Relaxed structures: P2/c YTaO4(001) on C2/c Y2MoO6(100)

2 cells of YTaO4(001) on 1 of Y2MoO6(100), with [100] along [001]; the film is strained by +4.4% and +1.1% in the plane and −1.8% along its normal. The learned potential PET-MAD placed the film on the substrate, for up to three pairs of terminations. DFT then relaxed up to 6 Å on each side of the interface, with the rest of the substrate held and the rest of the film rigid, and the same atoms of each slab alone.

The interface (12 Mo, 128 O, 14 Ta and 38 Y atoms), relaxed in r2SCAN+rVV10:
192
Lattice="5.3349 0 0 0 10.9804 0 0 0 56" pbc="T T F"
O 3.603 5.005 7.502
O 0.936 5.978 7.505
O 0.017 2.882 7.601
O 2.686 8.1 7.601
Mo 4.388 4.005 8.615
Mo 1.724 6.979 8.615
Y 1.41 1.5 8.793
Y 4.078 9.481 8.793
O 3.019 3.053 9.41
O 0.352 7.928 9.41
O 2.925 0.168 9.619
O 0.258 10.813 9.613
O 5.158 5.09 9.881
O 2.49 5.893 9.883
O 0.397 2.539 10.239
O 3.063 8.442 10.239
Y 1.598 4.097 11.148
Y 4.266 6.885 11.146
Y 4.227 1.208 11.191
Y 1.561 9.774 11.189
O 2.837 2.594 12.292
O 0.168 8.388 12.292
O 3.375 5.149 12.419
O 0.707 5.832 12.418
O 0.273 0.193 12.572
O 2.94 10.788 12.573
O 0.076 3.07 12.816
O 2.744 7.911 12.816
Mo 4.012 3.936 13.57
Mo 1.344 7.044 13.57
Y 1.73 1.275 13.793
Y 4.397 9.706 13.793
O 2.785 3.242 14.73
O 0.117 7.738 14.73
O 4.827 4.932 14.828
O 2.159 6.049 14.828
O 3.52 0.559 15.278
O 0.852 10.422 15.278
O 0.227 2.248 15.376
O 2.895 8.732 15.376
Y 1.282 4.216 16.312
Y 3.95 6.765 16.312
Mo 4.335 1.554 16.536
Mo 1.667 9.427 16.536
O 2.936 2.421 17.289
O 0.268 8.56 17.289
O 2.734 5.289 17.506
O 0.066 5.691 17.506
O 4.976 0.342 17.687
O 2.309 10.639 17.687
O 0.18 2.897 17.795
O 2.848 8.083 17.795
Y 1.448 1.484 18.925
Y 4.116 4.308 18.925
Y 1.448 6.672 18.925
Y 4.116 9.496 18.925
O 2.717 2.897 20.055
O 0.049 8.083 20.055
O 3.255 0.342 20.163
O 0.588 10.639 20.163
O 0.163 5.289 20.344
O 2.831 5.691 20.344
O 5.296 2.421 20.56
O 2.629 8.56 20.56
Mo 3.897 1.554 21.313
Mo 1.23 9.427 21.313
Y 1.615 4.216 21.537
Y 4.282 6.765 21.537
O 2.67 2.248 22.474
O 0.002 8.732 22.474
O 4.712 0.559 22.572
O 2.045 10.422 22.572
O 3.405 4.932 23.021
O 0.738 6.049 23.021
O 0.113 3.242 23.12
O 2.78 7.738 23.12
Y 1.167 1.275 24.056
Y 3.835 9.706 24.056
Mo 4.22 3.936 24.28
Mo 1.553 7.044 24.28
O 0.175 7.921 25.049
O 2.844 3.066 25.052
O 2.608 0.184 25.225
O 5.28 10.795 25.222
O 4.844 5.148 25.448
O 2.176 5.825 25.439
O 0.097 2.622 25.533
O 2.752 8.366 25.544
Y 3.993 1.204 26.614
Y 1.303 9.765 26.632
Y 1.267 4.092 26.713
Y 4.005 6.937 26.728
O 2.566 2.646 27.8
O 5.196 8.362 27.832
O 0.009 0.128 27.974
O 0.573 5.943 27.996
O 2.668 10.849 28.007
O 3.238 5.163 28.057
O 5.093 2.867 28.23
O 2.568 7.928 28.318
Y 1.397 1.299 29.127
Mo 3.725 3.794 29.068
Mo 1.125 7.268 29.165
Y 4.1 9.759 29.226
O 0.789 8.874 30.067
O 2.412 3.273 30.297
O 4.839 4.258 30.342
O 4.689 6.742 30.365
O 1.944 6.311 30.474
O 5.312 0.374 30.762
O 2.739 0.561 30.765
O 3.23 8.877 31.209
Y 1.197 4.58 31.813
Ta 3.913 7.287 31.895
Y 1.383 9.908 31.924
Ta 4.104 1.15 31.985
O 5.16 2.631 32.49
O 0.026 8.179 32.707
O 2.59 6.247 33.073
O 5.001 5.595 33.153
O 5.06 0.009 33.29
O 2.676 0.707 33.347
O 2.415 3.62 33.547
O 2.496 9.007 33.766
Y 0.97 1.919 34.434
Ta 3.638 4.836 34.368
Y 0.991 7.27 34.481
Ta 3.632 10.248 34.577
O 4.88 3.63 35.154
O 4.918 9.078 35.282
O 2.286 5.472 35.706
O 4.66 6.222 35.748
O 4.706 0.764 35.775
O 2.34 10.907 35.871
O 2.096 2.606 36.282
O 2.096 8.096 36.282
Ta 3.34 1.435 37.058
Y 0.675 4.393 37.057
Ta 3.34 6.926 37.058
Y 0.675 9.883 37.057
O 4.589 2.604 37.831
O 4.589 8.094 37.831
O 4.376 5.468 38.339
O 4.376 10.959 38.339
O 1.994 0.736 38.358
O 1.994 6.226 38.358
O 1.779 3.6 38.864
O 1.779 9.091 38.864
Y 0.36 1.809 39.638
Ta 3.031 4.766 39.638
Y 0.36 7.299 39.638
Ta 3.031 10.256 39.638
O 4.275 3.595 40.413
O 4.275 9.085 40.413
O 4.062 0.734 40.919
O 1.683 5.467 40.939
O 4.062 6.224 40.919
O 1.683 10.957 40.939
O 1.468 2.606 41.444
O 1.468 8.096 41.444
Ta 2.712 1.435 42.22
Y 0.047 4.393 42.219
Ta 2.712 6.926 42.22
Y 0.047 9.883 42.219
O 3.961 2.604 42.993
O 3.961 8.094 42.993
O 1.354 0.698 43.453
O 1.354 6.188 43.453
O 3.747 0.012 43.567
O 3.747 5.502 43.567
O 1.187 3.537 44.021
O 1.187 9.027 44.021
Y 5.062 1.789 44.825
Ta 2.366 4.761 44.807
Y 5.062 7.279 44.825
Ta 2.366 10.252 44.807
O 3.602 3.539 45.582
O 3.602 9.029 45.582
O 0.97 0.069 45.903
O 0.97 5.559 45.903
O 3.488 0.598 46.311
O 3.488 6.088 46.311
O 0.759 2.713 46.687
O 0.759 8.203 46.687
Y 4.827 4.385 47.321
Y 4.827 9.875 47.321
Ta 2.14 1.585 47.4
Ta 2.14 7.076 47.4
O 3.285 2.781 48.22
O 3.285 8.272 48.22
O 1.265 0.417 48.487
O 1.265 5.907 48.487

The strained slab of P2/c YTaO4(001) alone (56 O, 14 Ta and 14 Y atoms), relaxed in r2SCAN+rVV10:
84
Lattice="5.3349 0 0 0 10.9804 0 0 0 30.72" pbc="T T F"
O 4.784 0.429 6.497
O 4.778 5.922 6.495
O 2.795 2.776 6.808
O 2.793 8.269 6.808
Ta 3.957 1.579 7.618
Ta 3.954 7.071 7.617
Y 1.293 4.364 7.673
Y 1.29 9.856 7.672
O 0.007 2.72 8.308
O 0.006 8.211 8.308
O 2.593 0.597 8.708
O 2.592 6.087 8.708
O 5.103 0.094 9.079
O 5.104 5.583 9.079
O 2.488 3.54 9.425
O 2.488 9.03 9.425
Y 1.019 1.791 10.177
Ta 3.718 4.785 10.194
Y 1.018 7.281 10.176
Ta 3.717 10.274 10.194
O 4.894 3.548 10.968
O 4.894 9.038 10.968
O 2.326 0.014 11.437
O 2.327 5.505 11.437
O 4.719 0.702 11.537
O 4.72 6.192 11.537
O 2.114 2.608 12.005
O 2.114 8.098 12.005
Ta 3.358 1.438 12.781
Y 0.693 4.395 12.78
Ta 3.358 6.928 12.781
Y 0.693 9.885 12.78
O 4.607 2.606 13.554
O 4.607 8.096 13.554
O 2.013 0.738 14.081
O 4.394 5.471 14.062
O 2.013 6.228 14.081
O 4.394 10.961 14.062
O 1.798 3.603 14.587
O 1.798 9.093 14.587
Y 0.379 1.811 15.361
Ta 3.049 4.768 15.361
Y 0.379 7.302 15.361
Ta 3.049 10.259 15.361
O 4.293 3.597 16.136
O 4.293 9.088 16.136
O 4.08 0.736 16.642
O 4.08 6.226 16.642
O 1.701 5.47 16.662
O 1.701 10.96 16.662
O 1.486 2.608 17.167
O 1.486 8.098 17.167
Ta 2.73 1.438 17.942
Y 0.065 4.395 17.942
Ta 2.73 6.928 17.942
Y 0.065 9.885 17.942
O 3.979 2.606 18.716
O 3.979 8.096 18.716
O 1.372 0.7 19.176
O 1.372 6.19 19.176
O 3.765 0.014 19.29
O 3.765 5.504 19.29
O 1.205 3.539 19.744
O 1.205 9.029 19.744
Y 5.081 1.791 20.548
Ta 2.384 4.764 20.53
Y 5.081 7.282 20.548
Ta 2.384 10.254 20.53
O 3.62 3.541 21.305
O 3.62 9.031 21.305
O 0.989 0.071 21.626
O 0.989 5.562 21.626
O 3.506 0.6 22.034
O 3.506 6.09 22.034
O 0.777 2.715 22.41
O 0.777 8.206 22.41
Y 4.845 4.387 23.044
Y 4.845 9.877 23.044
Ta 2.158 1.588 23.122
Ta 2.158 7.078 23.122
O 3.304 2.784 23.943
O 3.304 8.274 23.943
O 1.283 0.419 24.21
O 1.283 5.909 24.21
